Relaxed structures from a DFT study of the etch step *Hf + *OH + HI(g) → *Hf-I + H2O(g) (HI turning OH into H2O) on aminated monoclinic HfO2(001), with 3.8 bridging NH2 and 3.8 bridging OH per nm²

They can include metastable forms and reference structures, such as a clean host or a free molecule. Learned potentials proposed many of the starting structures, and made any amorphous part.

A slab (H25Hf32IN8O64), relaxed in r2SCAN+rVV10 with the first 40 atoms held:
130
Lattice="10.179 0 0 0 10.3684 0 0 0 27.5" pbc="T T F"
H 9.373 1.047 6
H 4.284 1.05 6.001
H 4.287 6.232 6
H 9.374 6.232 6.001
H 3.098 2.048 6.49
H 8.188 2.046 6.488
H 3.101 7.231 6.486
H 8.187 7.23 6.488
N 3.767 1.36 6.815
N 8.857 1.359 6.814
N 3.769 6.543 6.813
N 8.856 6.543 6.815
O 4.429 3.962 7.258
O 9.518 3.962 7.258
O 4.428 9.146 7.258
O 9.518 9.146 7.258
H 0.518 0.019 7.366
H 5.608 0.019 7.365
H 0.519 5.203 7.365
H 5.607 5.203 7.37
O 1.145 0.739 7.639
O 6.234 0.739 7.64
O 1.146 5.925 7.638
O 6.234 5.923 7.642
Hf 2.993 4.974 8.156
Hf 8.082 4.974 8.157
Hf 2.992 10.159 8.157
Hf 8.082 10.158 8.157
Hf 5.071 2.413 8.383
Hf 10.161 2.412 8.382
Hf 5.071 7.597 8.383
Hf 10.16 7.596 8.383
O 1.775 3.385 8.637
O 6.864 3.384 8.637
O 1.775 8.568 8.637
O 6.864 8.569 8.637
O 3.574 1.24 9.471
O 8.664 1.239 9.47
O 3.574 6.424 9.47
O 8.663 6.423 9.471
O 4.038 3.898 9.775
O 9.128 3.898 9.775
O 4.038 9.082 9.775
O 9.127 9.081 9.775
O 0.784 1.687 10.325
O 5.873 1.689 10.327
O 0.784 6.872 10.326
O 5.872 6.874 10.328
Hf 2.463 2.776 10.657
Hf 7.553 2.776 10.657
Hf 2.464 7.959 10.657
Hf 7.553 7.96 10.658
Hf 4.699 0.223 11.11
Hf 9.787 0.223 11.11
Hf 4.698 5.407 11.11
Hf 9.786 5.408 11.111
O 1.317 4.298 11.373
O 6.409 4.298 11.371
O 1.317 9.478 11.373
O 6.41 9.483 11.371
O 3.129 1.333 12.043
O 8.217 1.333 12.046
O 3.128 6.517 12.048
O 8.217 6.518 12.048
O 3.623 3.841 12.331
O 8.714 3.84 12.331
O 3.624 9.023 12.332
O 8.715 9.024 12.335
O 0.343 0.874 13.009
O 5.431 0.871 13.014
O 0.342 6.061 13.016
O 5.431 6.055 13.014
Hf 2.055 4.95 13.27
Hf 7.148 4.951 13.27
Hf 2.057 10.133 13.268
Hf 7.146 10.133 13.272
Hf 4.287 2.403 13.719
Hf 9.376 2.401 13.72
Hf 4.287 7.585 13.723
Hf 9.378 7.59 13.728
O 0.89 3.469 14.037
O 5.981 3.471 14.035
O 5.982 8.651 14.035
O 0.886 8.664 14.052
O 2.712 1.277 14.603
O 7.799 1.28 14.611
O 2.706 6.463 14.615
O 7.802 6.463 14.613
O 3.186 3.94 14.901
O 8.278 3.94 14.901
O 3.187 9.121 14.902
O 8.276 9.128 14.908
O 10.053 1.808 15.748
O 4.958 1.821 15.75
O 4.961 6.998 15.755
O 10.052 7.004 15.764
Hf 1.678 2.755 15.984
Hf 6.765 2.761 15.986
Hf 1.682 7.938 15.995
Hf 6.768 7.94 15.988
Hf 3.762 0.208 16.219
Hf 8.832 0.22 16.237
Hf 3.749 5.393 16.231
Hf 8.841 5.393 16.231
O 0.525 4.449 16.689
O 5.611 4.452 16.697
O 0.525 9.641 16.731
O 5.618 9.634 16.688
H 1.172 0.008 16.938
H 1.146 5.164 16.991
H 6.234 5.17 16.992
H 6.238 10.356 16.983
O 2.311 1.207 17.12
O 7.381 1.217 17.129
O 2.315 6.405 17.143
O 7.404 6.406 17.14
N 2.979 3.81 17.556
N 8.071 3.816 17.556
N 2.994 9.004 17.557
N 8.071 9.002 17.563
H 3.648 3.119 17.876
H 8.735 3.123 17.886
H 3.664 8.313 17.875
H 8.722 8.295 17.883
H 2.453 4.1 18.372
H 7.548 4.119 18.37
H 2.495 9.32 18.381
H 7.554 9.31 18.379
H 0.183 10.241 18.808
I 10.107 1.022 19.933

A slab (H23Hf32IN8O63), relaxed in r2SCAN+rVV10 with the first 40 atoms held:
127
Lattice="10.179 0 0 0 10.3684 0 0 0 27.5" pbc="T T F"
H 4.28 1.05 6
H 9.37 1.05 6
H 4.29 6.23 6
H 9.37 6.23 6
H 3.1 2.05 6.49
H 8.19 2.05 6.49
H 3.1 7.23 6.49
H 8.19 7.23 6.49
N 3.77 1.36 6.82
N 8.86 1.36 6.81
N 3.77 6.54 6.81
N 8.86 6.54 6.81
O 4.43 3.96 7.26
O 9.52 3.96 7.26
O 4.43 9.15 7.26
O 9.52 9.15 7.26
H 0.52 0.02 7.37
H 5.61 0.02 7.37
H 0.52 5.2 7.37
H 5.61 5.2 7.37
O 1.15 0.74 7.64
O 6.23 0.74 7.64
O 1.15 5.92 7.64
O 6.23 5.92 7.64
Hf 2.99 4.97 8.16
Hf 8.08 4.97 8.16
Hf 2.99 10.16 8.16
Hf 8.08 10.16 8.16
Hf 5.07 2.41 8.38
Hf 10.16 2.41 8.38
Hf 5.07 7.6 8.38
Hf 10.16 7.6 8.38
O 1.78 3.38 8.64
O 6.86 3.38 8.64
O 1.77 8.57 8.64
O 6.86 8.57 8.64
O 3.57 1.24 9.47
O 8.66 1.24 9.47
O 3.57 6.42 9.47
O 8.66 6.42 9.47
O 4.034 3.893 9.778
O 9.129 3.895 9.776
O 4.033 9.082 9.77
O 9.125 9.077 9.781
O 0.791 1.66 10.312
O 5.864 1.703 10.339
O 0.792 6.851 10.308
O 5.859 6.889 10.34
Hf 2.458 2.77 10.656
Hf 7.555 2.774 10.661
Hf 2.463 7.951 10.651
Hf 7.547 7.963 10.668
Hf 4.703 0.219 11.106
Hf 9.777 0.223 11.118
Hf 4.699 5.398 11.109
Hf 9.781 5.416 11.109
O 1.294 4.275 11.394
O 6.425 4.312 11.351
O 1.275 9.423 11.418
O 6.434 9.515 11.353
O 3.131 1.329 12.034
O 3.127 6.514 12.049
O 8.218 6.515 12.04
O 8.206 1.326 12.064
O 3.608 3.844 12.326
O 8.721 3.829 12.338
O 3.615 9.02 12.302
O 8.72 9.03 12.363
O 5.412 0.841 13.034
O 0.357 0.906 12.983
O 5.416 6.01 13.017
O 0.369 6.12 13.001
Hf 2.03 4.93 13.275
Hf 7.169 4.964 13.254
Hf 2.048 10.131 13.266
Hf 7.14 10.129 13.293
Hf 4.293 2.412 13.702
Hf 9.366 2.377 13.744
Hf 4.283 7.577 13.68
Hf 9.408 7.623 13.765
O 6.034 8.546 13.907
O 5.995 3.477 14
O 0.846 3.49 14.081
O 0.827 8.798 14.23
O 2.69 1.284 14.575
O 7.775 1.288 14.647
O 2.687 6.461 14.618
O 7.852 6.469 14.6
O 3.197 9.102 14.836
O 3.167 3.925 14.891
O 8.282 3.949 14.907
O 8.277 9.141 14.961
O 4.943 1.902 15.708
O 4.936 6.995 15.722
O 10.064 1.694 15.775
O 10.117 6.979 15.772
Hf 6.746 7.903 15.914
Hf 1.673 2.721 16.023
Hf 6.745 2.817 15.964
Hf 1.791 7.852 16.008
Hf 3.759 0.252 16.135
Hf 3.778 5.337 16.218
Hf 8.877 5.394 16.238
O 5.66 9.747 16.285
Hf 8.702 0.239 16.351
H 6.203 0.065 16.741
O 0.527 4.404 16.747
O 5.647 4.496 16.686
H 6.282 5.222 16.969
O 2.461 1.287 17.134
H 1.155 5.105 17.054
O 7.41 6.381 17.104
O 7.3 1.279 17.166
O 2.361 6.347 17.16
H 4.041 8.269 17.445
N 3.266 8.924 17.416
N 3.019 3.82 17.575
N 8.082 3.826 17.557
N 7.661 8.974 17.583
H 3.631 3.08 17.895
H 8.742 3.133 17.891
H 8.237 8.33 18.106
H 7.061 9.423 18.266
I 0.409 9.592 18.307
H 7.558 4.134 18.368
H 2.52 4.158 18.39
H 2.953 9.056 18.367

A slab (H23Hf32IN8O63), relaxed in r2SCAN+rVV10 with the first 40 atoms held:
127
Lattice="10.179 0 0 0 10.3684 0 0 0 27.5" pbc="T T F"
H 9.373 1.047 6
H 4.284 1.05 6.001
H 4.287 6.232 6
H 9.374 6.232 6.001
H 3.098 2.048 6.49
H 8.188 2.046 6.488
H 3.101 7.231 6.486
H 8.187 7.23 6.488
N 3.767 1.36 6.815
N 8.857 1.359 6.814
N 3.769 6.543 6.813
N 8.856 6.543 6.815
O 4.429 3.962 7.258
O 9.518 3.962 7.258
O 4.428 9.146 7.258
O 9.518 9.146 7.258
H 0.518 0.019 7.366
H 5.608 0.019 7.365
H 0.519 5.203 7.365
H 5.607 5.203 7.37
O 1.145 0.739 7.639
O 6.234 0.739 7.64
O 1.146 5.925 7.638
O 6.234 5.923 7.642
Hf 2.993 4.974 8.156
Hf 8.082 4.974 8.157
Hf 2.992 10.159 8.157
Hf 8.082 10.158 8.157
Hf 5.071 2.413 8.383
Hf 10.161 2.412 8.382
Hf 5.071 7.597 8.383
Hf 10.16 7.596 8.383
O 1.775 3.385 8.637
O 6.864 3.384 8.637
O 1.775 8.568 8.637
O 6.864 8.569 8.637
O 3.574 1.24 9.471
O 8.664 1.239 9.47
O 3.574 6.424 9.47
O 8.663 6.423 9.471
O 4.034 3.894 9.777
O 9.129 3.901 9.778
O 4.039 9.08 9.772
O 9.122 9.077 9.784
O 0.794 1.669 10.308
O 5.881 1.683 10.317
O 0.792 6.855 10.315
O 5.874 6.868 10.317
Hf 2.461 2.772 10.655
Hf 7.556 2.777 10.659
Hf 2.468 7.952 10.654
Hf 7.542 7.966 10.662
Hf 4.71 0.221 11.109
Hf 9.785 0.228 11.11
Hf 4.697 5.406 11.108
Hf 9.778 5.422 11.118
O 1.292 4.281 11.388
O 6.406 4.289 11.372
O 1.287 9.436 11.399
O 6.409 9.474 11.394
O 3.127 1.327 12.043
O 3.134 6.516 12.041
O 8.217 1.333 12.058
O 8.215 6.53 12.052
O 3.605 3.843 12.337
O 8.716 3.844 12.337
O 3.623 9.027 12.318
O 8.706 9.043 12.367
O 0.369 0.909 12.965
O 5.445 0.891 12.991
O 0.355 6.125 13.027
O 5.461 6.077 12.977
Hf 2.032 4.922 13.266
Hf 7.154 4.952 13.264
Hf 2.05 10.124 13.262
Hf 7.16 10.166 13.313
Hf 4.263 2.375 13.721
Hf 9.387 2.382 13.737
Hf 4.322 7.586 13.703
Hf 9.336 7.627 13.753
O 5.929 3.518 14.04
O 0.857 3.503 14.078
O 5.984 8.688 14.063
O 0.805 8.771 14.166
O 2.675 1.236 14.604
O 7.782 1.335 14.644
O 2.734 6.419 14.585
O 7.799 6.486 14.616
O 3.165 3.896 14.936
O 8.256 3.955 14.893
O 3.195 9.06 14.86
O 8.267 9.191 14.989
O 4.958 1.748 15.651
O 10.095 1.705 15.7
O 4.979 6.958 15.696
O 10.036 7.028 15.806
Hf 6.696 2.787 15.947
Hf 1.724 7.776 15.86
Hf 6.745 7.954 16.008
Hf 1.665 2.767 16.059
Hf 3.697 0.185 16.205
Hf 3.79 5.348 16.236
Hf 8.809 5.382 16.243
Hf 8.714 0.349 16.432
O 5.614 4.446 16.732
O 0.495 4.467 16.712
O 5.465 9.536 16.815
H 6.245 5.17 17.022
O 7.159 1.203 17.123
H 1.112 5.143 17.072
O 2.406 6.428 17.141
O 7.363 6.385 17.133
H 6.069 10.258 17.129
O 2.555 1.402 17.151
N 2.314 9.163 17.411
N 8.053 3.778 17.522
N 2.962 3.908 17.635
N 8.065 8.952 17.558
H 8.766 8.25 17.775
H 8.747 3.113 17.861
H 1.715 9.827 17.903
H 3.53 3.155 18.001
H 2.68 8.533 18.12
H 7.524 4.043 18.347
H 2.453 4.291 18.422
H 7.681 9.215 18.461
I 10.014 0.951 19.016
